Relaxed point defects in SrAl2O4 (P21)

Each is one defect in a periodic cell, named by the atoms that it adds and removes. Nearby atoms may have rearranged, and its site needn't be the most stable one. Unless it was free, the lattice is the bulk crystal's, which may come from another functional.

One interstitial Cu atom (Al16CuO32Sr8, charge +3), loosely relaxed in r2SCAN:
57
Lattice="-4.6544 0 -8.4259 5.6739 0 -8.4329 5.1642 -8.8085 -0.0035" pbc="T T T"
Al 4.684 -7.31 -15.329
Al 2.28 -3.066 -15.183
O 5.479 -8.758 -14.878
O 3.143 -1.596 -14.696
O 2.499 -4.314 -13.967
O 0.144 -1.893 -12.822
Sr 2.103 -0.169 -12.755
O 6.516 -6.488 -12.555
Sr 4.611 -4.435 -12.558
O 4.17 -8.686 -11.25
Al -0.354 -1.497 -11.19
Al 4.768 -1.586 -11.06
Al 7.005 -5.872 -11.001
O 3.975 -0.026 -11.049
Al 1.774 -6.027 -10.796
O 6.343 -4.285 -10.778
O 1.164 -4.393 -10.674
O 3.708 -2.918 -10.686
O -1.46 -2.75 -10.674
O 3.514 -6.009 -10.496
O 1.165 -1.546 -10.33
Al 4.423 -7.444 -10.073
Al 2.081 -3.024 -10.11
O 0.802 -7.081 -9.759
O 6.158 -6.866 -9.726
Sr 4.595 -4.279 -8.764
Sr -0.461 -4.372 -8.692
O 4.051 -8.108 -8.505
O 8.581 -7.473 -8.549
O 7.453 -3.599 -8.365
O 2.25 -3.305 -8.372
Sr -3.487 -0.089 -8.212
Sr 1.35 -0.674 -8.142
Cu 6.947 -6.705 -8.035
O 5.414 -6.14 -7.014
O 5.228 -2.709 -7.007
Al 4.195 -7.525 -6.865
O 0.11 -2.689 -6.916
O 0 -5.915 -6.723
Al 1.817 -3.13 -6.672
O 7.673 -7.024 -6.337
O 2.623 -7.239 -6.208
O 2.597 -1.62 -6.153
O 5.093 -8.801 -6.112
Al 4.349 -1.556 -6.046
Al -0.81 -1.588 -5.913
Al 1.457 -6.023 -5.727
Al 6.534 -5.905 -5.577
O 2.215 -4.458 -5.647
O -0.419 -1.98 -4.266
Sr 1.535 -0.252 -4.174
Sr 4.108 -4.315 -4.053
O 6.051 -6.514 -4.049
O 3.057 -5.905 -2.351
Al 3.78 -7.378 -1.752
O 0.61 -1.535 -1.722
Al 1.592 -2.994 -1.598

One interstitial Cu atom (Al16CuO32Sr8, atomic moments summing to 0.5 μB), loosely relaxed in r2SCAN:
57
Lattice="-4.6544 0 -8.4259 5.6739 0 -8.4329 5.1642 -8.8085 -0.0035" pbc="T T T"
Al 4.559 -7.37 -15.272
Al 2.322 -3.054 -15.216
O 5.505 -8.716 -14.561
O 2.606 -4.374 -14.116
O 0.198 -1.994 -12.754
Sr 2.257 -0.206 -12.798
Cu 4.776 -7.582 -12.672
O 6.595 -6.494 -12.528
Sr 4.581 -4.489 -12.545
O 9.298 -8.807 -11.22
O 4.1 -8.807 -11.117
Al -0.31 -1.597 -11.12
Al 4.841 -1.593 -11.131
Al 1.829 -5.954 -10.884
Al 6.993 -5.984 -10.876
O 1.184 -4.33 -10.69
O 6.37 -4.348 -10.745
O -1.426 -2.871 -10.698
O 3.728 -2.858 -10.688
O 3.542 -5.932 -10.493
O 1.17 -1.546 -10.179
Al 4.376 -7.423 -10.037
Al 2.128 -3.009 -10.018
O 0.949 -7.088 -9.899
O 6.085 -7.036 -9.819
Sr -0.485 -4.428 -8.702
Sr 4.7 -4.416 -8.677
O 9.1 -7.98 -8.51
O 3.857 -7.915 -8.455
O 7.483 -3.518 -8.4
O 2.37 -3.485 -8.347
Sr 1.539 -0.054 -8.181
Sr -3.667 -0.007 -8.171
O 0.131 -2.667 -7.019
O 5.282 -2.614 -7.015
Al 4.094 -7.394 -6.799
O -0.049 -5.957 -6.778
Al 1.824 -3.081 -6.732
O 4.981 -5.885 -6.618
O 7.506 -7.227 -6.478
O -2.499 -1.596 -6.274
O 5.014 -8.744 -6.151
O 2.482 -7.305 -6.155
O 2.635 -1.61 -6.17
Al -0.761 -1.573 -6.005
Al 4.379 -1.55 -5.961
Al 1.381 -6.014 -5.751
Al 6.539 -5.967 -5.772
O 2.096 -4.423 -5.642
O -0.384 -2.012 -4.348
Sr 1.506 -0.058 -4.278
Sr 4.138 -4.507 -4.157
O 6.083 -6.385 -4.117
O 3.061 -6.014 -2.203
O 0.663 -1.54 -1.779
Al 3.9 -7.483 -1.684
Al 1.614 -3.01 -1.638

One interstitial Cu atom (Al32CuO64Sr16, charge +1), relaxed in r2SCAN:
113
Lattice="0.5097 -8.8085 -8.4294 -0.5097 -8.8085 8.4294 -9.8186 0 -8.4224" pbc="T T T"
Sr -8.267 -8.886 -12.71
O -8.931 -6.394 -12.523
O -6.22 -8.817 -11.22
Al -5.509 -10.403 -11.099
Al -8.498 -5.96 -10.877
O -9.145 -13.151 -10.689
O -6.626 -11.69 -10.725
O -6.756 -5.996 -10.657
O -9.128 -4.33 -10.677
O -9.19 -10.341 -10.182
O -4.052 -10.347 -10.115
Al -5.932 -7.47 -10.134
Al -8.227 -11.804 -10.032
Al -8.217 -2.973 -10.028
O -9.409 -7.057 -9.866
O -4.23 -7.073 -9.888
O -9.438 -15.889 -9.819
Sr -5.66 -13.235 -8.655
Sr -5.672 -4.418 -8.706
O -6.467 -7.896 -8.518
O -1.34 -7.867 -8.473
O -7.975 -12.281 -8.361
O -7.98 -3.451 -8.354
Sr -8.803 -8.829 -8.182
Sr -3.652 -8.792 -8.153
O -5.055 -11.471 -6.986
Al -6.245 -7.391 -6.85
Al -1.079 -7.376 -6.807
O -5.275 -14.752 -6.682
Al -8.508 -11.861 -6.744
Al -3.351 -11.858 -6.738
O -5.268 -5.928 -6.713
Al -8.522 -3.047 -6.739
O -7.85 -16.085 -6.164
O -7.688 -10.389 -6.203
O -2.529 -10.381 -6.224
O -5.319 -8.723 -6.174
O -0.153 -8.722 -6.164
O -7.844 -7.253 -6.175
O -2.679 -7.215 -6.135
O -7.665 -1.622 -6.132
Al -5.942 -10.356 -5.973
Al -0.785 -10.35 -5.979
Al -5.922 -1.573 -5.96
Al -8.933 -14.791 -5.731
Al -3.787 -14.772 -5.736
O -8.21 -13.201 -5.662
O -3.047 -13.194 -5.661
Al -8.984 -6.006 -5.74
Al -3.823 -5.974 -5.721
O -8.282 -4.408 -5.679
O -3.049 -4.353 -5.645
O -5.504 -10.78 -4.326
O -0.341 -10.805 -4.342
Sr -8.732 -8.905 -4.298
Sr -3.59 -8.894 -4.309
O -5.416 -2.043 -4.299
Sr -0.91 -4.501 -4.172
Cu -3.95 -3.36 -4.244
O -4.299 -15.186 -4.105
Sr -6.205 -13.273 -4.137
Sr -1.047 -13.284 -4.14
O -9.408 -6.411 -4.077
O -4.365 -6.378 -4.102
Sr -6.508 -4.672 -4.046
O -6.735 -8.778 -2.751
O -1.59 -8.796 -2.779
Al -6.01 -10.37 -2.691
Al -0.858 -10.382 -2.712
Al -3.862 -14.751 -2.461
Al -3.86 -5.938 -2.478
Al -9.066 -5.989 -2.408
O -4.457 -4.266 -2.357
O -4.503 -13.13 -2.26
O -1.957 -11.668 -2.278
O -7.123 -11.648 -2.265
O -2.119 -5.986 -2.264
O -1.98 -2.848 -2.297
O -2.119 -14.794 -2.225
O -7.328 -6.009 -2.122
Al -1.322 -16.269 -1.661
O -9.714 -10.335 -1.742
O -4.525 -10.326 -1.736
Al -1.295 -7.453 -1.703
Al -3.562 -11.794 -1.621
Al -6.458 -7.466 -1.636
Al -3.55 -2.964 -1.552
O -4.776 -6.967 -1.406
Sr -0.986 -13.243 -0.267
Sr -0.985 -4.433 -0.257
O -1.838 -7.865 -0.088
O -3.31 -12.324 0.043
O -6.949 -7.949 -0.03
O -3.339 -3.526 0.079
Sr -9.315 -8.844 0.276
Sr -4.168 -8.788 0.255
O -0.397 -11.474 1.438
O -5.543 -11.448 1.412
O -0.397 -2.623 1.41
Al -3.837 -11.827 1.615
Al -6.745 -7.415 1.634
Al -1.602 -7.401 1.588
O -0.647 -5.937 1.749
O -0.615 -14.725 1.763
O -3.022 -10.38 2.198
O -0.654 -8.726 2.248
O -5.823 -8.749 2.313
O -3.205 -7.258 2.255
Al -1.278 -10.353 2.447
O -0.848 -10.79 4.093
Sr -4.084 -8.799 4.133
Al -1.371 -10.37 5.72
O -2.124 -8.796 5.681

One interstitial Cu atom (Al32CuO64Sr16, charge -1), relaxed in r2SCAN:
113
Lattice="0.5097 -8.8085 -8.4294 -0.5097 -8.8085 8.4294 -9.8186 0 -8.4224" pbc="T T T"
Sr -8.282 -8.863 -12.688
O -8.905 -6.387 -12.527
O -6.272 -8.811 -11.167
Al -5.55 -10.4 -11.14
Al -8.513 -5.984 -10.877
O -6.673 -11.694 -10.798
O -9.167 -4.365 -10.671
O -9.173 -13.136 -10.589
O -6.769 -5.995 -10.601
O -9.22 -10.285 -10.265
O -4.101 -10.389 -10.137
Al -5.949 -7.476 -10.092
Al -8.246 -11.732 -10.042
Al -8.251 -3.008 -10.046
O -9.401 -7.114 -9.878
O -4.233 -7.101 -9.881
Sr -5.702 -13.138 -8.665
Sr -5.684 -4.414 -8.674
O -6.46 -7.907 -8.474
O -1.216 -7.776 -8.481
O -7.993 -3.467 -8.374
O -7.864 -11.78 -8.337
Cu -8.242 -14.652 -8.248
Sr -8.766 -8.925 -8.168
Sr -3.638 -8.835 -8.164
O -5.085 -2.662 -6.975
O -5.078 -11.459 -6.936
Al -6.256 -7.401 -6.804
Al -1.091 -7.367 -6.773
Al -8.52 -3.025 -6.768
O -5.221 -14.756 -6.733
Al -3.372 -11.86 -6.728
Al -8.507 -11.802 -6.697
O -5.285 -5.937 -6.685
O -2.542 -10.38 -6.231
O -0.17 -8.731 -6.162
O -2.74 -7.298 -6.206
O -7.86 -7.241 -6.152
O -7.707 -1.559 -6.217
O -5.333 -8.739 -6.142
O -7.766 -16.118 -5.959
O -7.725 -10.353 -6.022
Al -0.8 -10.36 -5.988
Al -5.966 -1.528 -5.979
Al -5.973 -10.359 -5.904
Al -8.917 -14.764 -5.775
Al -8.954 -5.932 -5.776
Al -3.77 -14.785 -5.744
O -3.039 -13.197 -5.656
Al -3.798 -5.986 -5.739
O -8.182 -4.368 -5.718
O -3.073 -4.398 -5.662
O -8.233 -13.135 -5.591
O -0.405 -10.835 -4.351
O -5.455 -10.835 -4.294
Sr -3.637 -8.884 -4.288
O -5.509 -1.967 -4.338
Sr -8.844 -8.787 -4.201
Sr -6.22 -4.497 -4.155
Sr -0.998 -4.533 -4.189
O -4.302 -15.205 -4.115
Sr -6.232 -13.321 -4.123
Sr -1.063 -13.296 -4.1
O -4.297 -6.406 -4.109
O -9.505 -6.242 -4.148
O -6.766 -8.828 -2.788
O -1.638 -8.794 -2.793
Al -6.041 -10.407 -2.694
Al -0.907 -10.378 -2.73
Al -3.863 -14.789 -2.466
Al -9.036 -5.958 -2.46
Al -3.872 -5.977 -2.461
O -7.153 -11.685 -2.274
O -7.271 -6.05 -2.344
O -2.01 -2.924 -2.274
O -2.113 -14.828 -2.242
O -4.499 -13.168 -2.244
O -1.989 -11.663 -2.243
O -2.126 -6.006 -2.22
O -4.532 -4.365 -2.244
O -9.881 -7.363 -1.796
Al -1.303 -16.319 -1.732
O -9.783 -10.393 -1.723
O -4.578 -10.364 -1.708
Al -6.467 -7.489 -1.702
Al -1.296 -7.477 -1.691
Al -3.595 -11.81 -1.59
Al -3.611 -3.021 -1.6
O -4.753 -7.117 -1.476
Sr -1.029 -4.405 -0.283
Sr -1.083 -13.251 -0.172
O -6.95 -7.99 -0.08
O -1.834 -7.915 -0.082
O -3.383 -12.3 0.084
O -3.368 -3.478 0.08
Sr -9.337 -8.848 0.238
Sr -4.179 -8.817 0.255
O -0.41 -11.464 1.449
O -0.408 -2.634 1.408
Al -6.768 -7.375 1.583
Al -1.572 -7.396 1.575
Al -3.892 -11.859 1.702
O -0.603 -5.931 1.667
O -0.776 -14.67 1.99
O -3.051 -10.393 2.218
O -5.816 -8.724 2.239
O -0.664 -8.734 2.258
O -3.164 -7.254 2.27
Al -1.306 -10.356 2.463
O -0.902 -10.787 4.111
Sr -4.151 -8.889 4.109
Al -1.443 -10.427 5.739
O -2.28 -8.891 5.738

One interstitial Cu atom (Al32CuO64Sr16, charge +2, atomic moments summing to 1 μB), relaxed in r2SCAN:
113
Lattice="0.5097 -8.8085 -8.4294 -0.5097 -8.8085 8.4294 -9.8186 0 -8.4224" pbc="T T T"
Sr -8.194 -8.87 -12.761
O -8.887 -6.408 -12.533
O -6.133 -8.744 -11.251
Al -5.506 -10.373 -11.17
Al -8.501 -5.965 -10.877
O -9.103 -13.134 -10.709
O -9.147 -4.34 -10.699
O -6.611 -11.614 -10.642
O -6.758 -5.991 -10.577
O -3.992 -10.372 -10.279
O -9.198 -10.318 -10.137
Al -5.899 -7.453 -10.107
Al -8.224 -11.773 -10.015
Al -8.268 -2.979 -10.043
O -9.414 -7.052 -9.865
O -9.503 -15.829 -9.781
O -4.179 -6.918 -9.781
Sr -5.717 -4.287 -8.76
Sr -5.702 -13.246 -8.633
O -6.352 -8.044 -8.527
O -1.659 -7.456 -8.522
O -8.014 -12.288 -8.35
O -8.058 -3.444 -8.361
Sr -8.794 -8.799 -8.179
Sr -3.742 -9.388 -8.12
Cu -3.373 -6.618 -8.062
O -5.024 -11.451 -6.961
O -4.983 -6.062 -6.977
Al -6.141 -7.464 -6.889
Al -1.036 -7.306 -6.844
O -5.234 -14.767 -6.694
Al -3.335 -11.926 -6.656
Al -8.511 -11.848 -6.73
Al -8.546 -3.061 -6.721
O -0.202 -8.75 -6.387
O -7.834 -16.071 -6.198
O -7.677 -10.382 -6.193
O -7.709 -7.182 -6.216
O -2.671 -7.084 -6.218
O -7.71 -1.578 -6.234
O -2.547 -10.431 -6.096
O -5.254 -8.772 -6.142
Al -0.791 -10.357 -5.962
Al -5.961 -1.581 -5.992
Al -5.947 -10.381 -5.918
Al -8.899 -14.769 -5.731
Al -3.787 -14.848 -5.693
O -8.179 -13.183 -5.656
Al -8.884 -5.99 -5.71
O -3.036 -13.271 -5.617
Al -3.797 -5.864 -5.624
O -8.188 -4.384 -5.638
O -3.082 -4.303 -5.589
O -5.565 -2.063 -4.357
O -5.51 -10.821 -4.287
O -0.29 -10.687 -4.316
Sr -8.74 -8.926 -4.299
Sr -0.931 -13.236 -4.216
Sr -3.679 -8.918 -4.154
Sr -0.983 -4.428 -4.157
O -4.398 -15.279 -4.092
Sr -6.24 -13.304 -4.131
O -9.356 -6.449 -4.066
O -4.431 -6.368 -4.111
Sr -6.353 -4.464 -3.965
O -6.755 -8.815 -2.757
Al -6.032 -10.405 -2.658
Al -0.852 -10.337 -2.683
O -1.634 -8.777 -2.74
Al -3.844 -14.69 -2.558
Al -3.876 -5.966 -2.468
O -2.107 -14.727 -2.389
Al -9.036 -5.985 -2.399
O -4.504 -13.097 -2.328
O -2.128 -5.977 -2.311
O -1.936 -2.899 -2.256
O -7.158 -11.67 -2.246
O -1.939 -11.637 -2.242
O -4.522 -4.367 -2.185
O -7.298 -6.012 -2.105
O -9.713 -10.311 -1.767
Al -1.373 -16.171 -1.716
O -4.55 -10.371 -1.696
Al -6.429 -7.489 -1.669
Al -1.308 -7.422 -1.69
Al -3.547 -11.817 -1.602
Al -3.549 -3.03 -1.63
O -4.712 -7.139 -1.497
Sr -0.935 -13.183 -0.276
Sr -0.997 -4.452 -0.237
O -1.836 -7.767 -0.056
O -6.908 -7.939 -0.048
O -3.365 -12.453 0.055
O -3.329 -3.32 0.099
Sr -9.177 -8.866 0.223
Sr -4.133 -8.797 0.274
O -5.564 -11.462 1.396
O -0.4 -11.481 1.473
O -0.456 -2.743 1.521
Al -3.862 -11.857 1.647
Al -6.718 -7.417 1.621
Al -1.566 -7.369 1.631
O -0.573 -14.694 1.758
O -0.578 -5.923 1.808
O -3.025 -10.378 2.115
O -0.616 -8.724 2.226
O -5.82 -8.763 2.293
O -3.164 -7.298 2.331
Al -1.295 -10.333 2.431
O -0.933 -10.716 4.106
Sr -4.104 -8.956 4.115
Al -1.409 -10.36 5.758
O -2.21 -8.81 5.824

One interstitial Na atom (Al32NaO64Sr16, charge +1), relaxed in r2SCAN:
113
Lattice="0.5097 -8.8085 -8.4294 -0.5097 -8.8085 8.4294 -9.8186 0 -8.4224" pbc="T T T"
Sr -8.287 -8.89 -12.706
O -8.946 -6.399 -12.549
O -6.259 -8.824 -11.206
Al -5.521 -10.406 -11.1
Al -8.514 -5.977 -10.904
O -9.172 -13.143 -10.682
O -6.64 -11.682 -10.698
O -6.769 -5.998 -10.671
O -9.162 -4.363 -10.645
O -9.229 -10.347 -10.177
O -4.048 -10.354 -10.14
Al -5.958 -7.482 -10.136
Al -8.247 -2.992 -10.081
Al -8.247 -11.799 -10.034
O -9.382 -7.108 -9.904
O -4.259 -7.061 -9.879
Sr -5.677 -13.228 -8.696
Sr -5.632 -4.619 -8.696
O -6.478 -7.857 -8.505
O -1.295 -7.882 -8.492
O -8.007 -12.277 -8.362
O -7.844 -3.324 -8.394
Sr -8.808 -8.839 -8.176
Sr -3.638 -8.831 -8.185
O -5.062 -11.487 -7.026
O -5.089 -2.661 -6.997
O -5.257 -14.822 -6.759
Al -3.361 -11.883 -6.763
Al -6.246 -7.415 -6.819
Al -1.099 -7.384 -6.814
Al -8.473 -3.028 -6.772
Al -8.52 -11.865 -6.739
O -5.279 -5.954 -6.661
O -7.859 -16.084 -6.22
O -7.682 -10.408 -6.181
O -2.523 -10.415 -6.242
O -5.309 -8.755 -6.193
O -7.852 -7.274 -6.166
O -2.701 -7.253 -6.167
O -7.649 -1.561 -6.215
O -0.192 -8.736 -6.147
Al -5.933 -10.381 -6.001
Al -0.784 -10.385 -5.985
Al -5.92 -1.579 -5.881
Al -8.945 -14.792 -5.751
Al -3.798 -14.812 -5.761
O -8.203 -13.214 -5.676
O -3.076 -13.223 -5.681
Al -8.925 -5.962 -5.735
Al -3.8 -5.976 -5.708
O -8.161 -4.391 -5.731
O -3.078 -4.388 -5.645
O -5.412 -10.831 -4.377
Sr -3.552 -8.88 -4.368
O -0.379 -10.828 -4.335
Sr -8.777 -8.879 -4.299
O -5.467 -2.04 -4.279
Sr -6.21 -13.315 -4.169
O -4.326 -15.221 -4.129
Sr -1.078 -13.312 -4.13
O -9.431 -6.371 -4.102
O -4.31 -6.42 -4.086
Sr -6.224 -4.521 -4.103
Sr -1.06 -4.483 -4.137
Al -6 -10.391 -2.809
O -6.73 -8.807 -2.809
O -1.628 -8.806 -2.756
Al -0.895 -10.394 -2.704
Al -3.884 -14.774 -2.489
Al -9.035 -5.956 -2.446
Al -3.865 -5.974 -2.447
O -4.533 -13.156 -2.271
O -7.161 -11.611 -2.336
O -2.031 -11.645 -2.259
O -4.507 -4.35 -2.253
O -1.978 -2.864 -2.272
O -2.144 -14.796 -2.243
O -7.297 -6.018 -2.164
O -2.117 -5.996 -2.225
Al -1.321 -16.256 -1.695
O -9.727 -10.336 -1.736
Al -6.451 -7.493 -1.687
Al -1.277 -7.461 -1.699
Al -3.626 -11.82 -1.581
O -4.683 -10.396 -1.623
Al -3.581 -3.006 -1.605
O -9.943 -7.064 -1.453
O -4.757 -7.078 -1.419
Sr -1.021 -13.221 -0.255
Sr -1.054 -4.435 -0.256
Na -6.753 -10.36 -0.189
O -6.983 -8.066 -0.093
O -1.768 -7.845 -0.06
O -3.377 -12.348 0.076
O -3.332 -3.51 0.06
Sr -9.478 -8.767 0.275
Sr -4.024 -8.757 0.277
O -0.409 -11.476 1.447
O -0.356 -2.629 1.398
Al -6.758 -7.463 1.57
Al -1.55 -7.374 1.621
O -0.617 -14.749 1.73
Al -3.883 -11.873 1.684
O -0.6 -5.906 1.755
O -3.045 -10.402 2.204
O -5.805 -8.776 2.252
O -0.662 -8.742 2.262
O -3.168 -7.266 2.263
Al -1.3 -10.369 2.46
O -0.868 -10.804 4.105
Sr -4.095 -8.891 4.141
Al -1.392 -10.381 5.73
O -2.131 -8.799 5.674

One interstitial H atom (Al32HO64Sr16, charge +1), loosely relaxed in r2SCAN:
113
Lattice="0.5097 -8.8085 -8.4294 -0.5097 -8.8085 8.4294 -9.8186 0 -8.4224" pbc="T T T"
Sr -8.176 -8.959 -12.812
O -8.979 -6.529 -12.511
O -6.22 -8.799 -11.214
O -8.805 -4.204 -11.199
Al -5.514 -10.399 -11.137
Al -8.441 -6.01 -10.945
O -6.722 -5.999 -10.698
O -9.127 -13.115 -10.642
O -6.59 -11.662 -10.594
O -3.975 -10.321 -10.261
O -9.164 -10.331 -10.111
Al -5.914 -7.471 -10.128
Al -8.2 -11.798 -9.936
O -4.225 -7.038 -9.845
O -9.455 -6.776 -9.773
Sr -5.624 -13.231 -8.68
Sr -5.641 -4.469 -8.723
O -6.503 -7.878 -8.528
O -1.287 -7.86 -8.511
O -8.201 -3.655 -8.509
O -7.993 -12.353 -8.262
Sr -3.616 -8.83 -8.189
Sr -8.845 -8.783 -8.147
O -5.077 -11.491 -6.942
Al -6.259 -7.406 -6.852
Al -8.548 -3.099 -6.85
Al -1.074 -7.391 -6.832
Al -8.555 -11.858 -6.67
Al -3.364 -11.86 -6.724
O -5.3 -5.944 -6.709
O -5.278 -14.717 -6.639
O -7.701 -1.612 -6.402
O -7.851 -16.013 -6.181
O -7.703 -10.4 -6.15
O -2.522 -10.396 -6.196
O -5.31 -8.732 -6.2
O -0.138 -8.74 -6.202
O -7.868 -7.278 -6.185
O -2.685 -7.259 -6.182
Al -0.774 -10.362 -5.971
Al -5.952 -10.345 -5.955
Al -5.972 -1.573 -6.044
Al -3.826 -6 -5.762
Al -8.987 -14.793 -5.681
Al -3.772 -14.792 -5.721
Al -8.936 -5.965 -5.74
O -8.17 -4.394 -5.749
O -3.116 -4.399 -5.71
O -3.047 -13.203 -5.648
O -8.38 -13.139 -5.43
O -5.641 -2.027 -4.376
O -5.483 -10.772 -4.317
O -0.3 -10.766 -4.323
Sr -3.547 -8.887 -4.3
Sr -8.774 -8.845 -4.27
Sr -6.068 -13.256 -4.198
Sr -1.233 -4.531 -4.198
O -4.283 -15.22 -4.092
Sr -1.021 -13.264 -4.12
O -4.298 -6.408 -4.116
O -9.406 -6.341 -4.093
Sr -6.238 -4.497 -4.136
H -8.996 -12.843 -3.708
O -6.748 -8.771 -2.756
Al -0.809 -10.353 -2.68
Al -5.964 -10.328 -2.687
O -1.506 -8.748 -2.747
Al -3.837 -14.76 -2.457
Al -3.882 -5.949 -2.475
Al -9.004 -5.927 -2.438
O -4.459 -13.122 -2.289
O -1.925 -11.638 -2.273
O -4.475 -4.308 -2.307
O -2.095 -14.79 -2.24
O -7.021 -11.615 -2.168
O -7.263 -5.958 -2.205
O -2.138 -5.957 -2.245
O -1.896 -2.908 -2.2
O -9.668 -10.312 -1.809
O -4.458 -10.28 -1.779
Al -1.284 -16.265 -1.71
Al -6.45 -7.432 -1.676
Al -1.28 -7.39 -1.677
Al -3.536 -11.773 -1.629
Al -8.656 -11.712 -1.645
Al -3.548 -2.989 -1.615
O -9.903 -7.073 -1.475
O -4.75 -7.027 -1.419
Sr -1.008 -13.223 -0.261
Sr -1.076 -4.475 -0.184
O -6.977 -7.853 -0.062
O -1.777 -7.845 -0.058
O -3.332 -12.291 0.038
O -3.39 -3.475 0.069
Sr -9.313 -8.766 0.235
Sr -4.138 -8.805 0.252
O -5.582 -11.468 1.363
O -0.422 -11.451 1.431
O -0.441 -2.697 1.441
Al -3.884 -11.86 1.638
Al -6.748 -7.371 1.609
Al -1.595 -7.393 1.634
O -0.637 -14.723 1.778
O -0.643 -5.927 1.801
O -3.069 -10.398 2.209
O -3.219 -7.28 2.242
O -5.861 -8.741 2.26
O -0.688 -8.739 2.297
Al -1.325 -10.369 2.46
O -0.909 -10.871 4.091
Sr -4.155 -8.898 4.137
Al -1.376 -10.395 5.716
O -2.11 -8.813 5.657

One interstitial H atom (Al32HO64Sr16, charge -1), relaxed in r2SCAN:
113
Lattice="0.5097 -8.8085 -8.4294 -0.5097 -8.8085 8.4294 -9.8186 0 -8.4224" pbc="T T T"
Sr -8.228 -8.872 -12.711
O -8.942 -6.376 -12.533
O -6.229 -8.783 -11.2
Al -5.486 -10.363 -11.139
Al -8.524 -5.951 -10.883
O -6.583 -11.671 -10.766
O -9.149 -4.326 -10.677
O -9.138 -13.144 -10.632
O -6.779 -5.991 -10.637
O -9.132 -10.34 -10.216
O -4.025 -10.358 -10.149
Al -5.96 -7.459 -10.091
Al -8.165 -11.801 -10.045
Al -8.199 -2.995 -10.036
O -9.406 -7.057 -9.86
O -4.254 -7.05 -9.849
Sr -5.597 -13.243 -8.71
Sr -5.586 -4.375 -8.622
O -6.48 -7.956 -8.494
O -1.31 -7.906 -8.489
O -7.834 -12.268 -8.381
O -7.946 -3.465 -8.361
Sr -3.64 -8.821 -8.183
Sr -8.872 -8.88 -8.127
O -5.006 -11.466 -6.99
Al -3.308 -11.863 -6.754
Al -8.404 -11.788 -6.795
Al -6.259 -7.451 -6.829
Al -1.064 -7.396 -6.825
O -5.278 -14.699 -6.663
O -5.3 -5.991 -6.697
Al -8.475 -3.056 -6.741
O -2.496 -10.387 -6.223
O -5.251 -8.734 -6.162
O -0.14 -8.741 -6.16
O -7.855 -7.298 -6.153
O -7.653 -1.589 -6.189
O -7.837 -16.039 -6.148
O -7.589 -10.372 -6.147
O -2.654 -7.204 -6.138
Al -0.755 -10.375 -5.974
Al -5.897 -1.531 -5.975
Al -5.862 -10.362 -5.944
Al -8.945 -14.753 -5.732
Al -3.784 -14.756 -5.724
O -8.241 -13.152 -5.705
O -3.016 -13.187 -5.657
Al -8.931 -5.99 -5.716
Al -3.863 -6.024 -5.679
O -8.178 -4.41 -5.678
O -3.414 -4.366 -5.448
O -5.424 -10.809 -4.305
O -0.348 -10.833 -4.33
Sr -8.794 -8.911 -4.309
Sr -3.541 -8.92 -4.279
O -5.45 -1.946 -4.329
Sr -1.124 -4.476 -4.16
Sr -6.104 -4.433 -4.198
O -4.292 -15.186 -4.095
Sr -6.229 -13.292 -4.113
Sr -1.042 -13.323 -4.081
O -4.346 -6.525 -4.055
O -9.458 -6.377 -4.082
O -1.557 -8.817 -2.756
Al -5.996 -10.38 -2.694
Al -0.825 -10.403 -2.69
O -6.749 -8.806 -2.745
Al -3.862 -14.768 -2.445
Al -9.007 -5.957 -2.435
Al -3.872 -6.001 -2.445
O -4.482 -13.136 -2.266
O -7.108 -11.667 -2.283
O -4.457 -4.353 -2.266
O -1.946 -2.859 -2.277
O -2.117 -14.816 -2.216
O -1.944 -11.66 -2.211
O -7.261 -5.986 -2.218
O -2.128 -6.024 -2.217
Al -1.277 -16.273 -1.671
O -9.685 -10.347 -1.745
O -4.523 -10.341 -1.725
Al -6.452 -7.459 -1.671
Al -1.285 -7.475 -1.67
Al -3.563 -11.808 -1.574
Al -3.544 -2.999 -1.612
O -9.894 -7.092 -1.439
O -4.758 -7.052 -1.37
Sr -0.974 -4.446 -0.257
Sr -1.012 -13.115 -0.134
O -6.998 -7.867 -0.052
O -1.793 -7.905 -0.051
O -3.386 -12.339 0.092
O -3.293 -3.49 0.06
Sr -4.154 -8.865 0.304
Sr -9.299 -8.829 0.261
O -0.148 -11.123 1.181
O -5.491 -11.415 1.439
O -0.363 -2.659 1.431
Al -6.747 -7.361 1.613
Al -1.579 -7.423 1.633
O -0.584 -14.762 1.711
O -0.594 -5.957 1.747
Al -3.736 -11.873 1.785
H -1.909 -12.25 2.171
O -3.091 -10.238 2.196
O -3.195 -7.212 2.246
O -0.714 -8.768 2.326
O -5.829 -8.69 2.279
Al -1.314 -10.498 2.39
O -0.819 -10.829 4.078
Sr -4.039 -8.864 4.085
Al -1.34 -10.398 5.702
O -2.077 -8.81 5.676
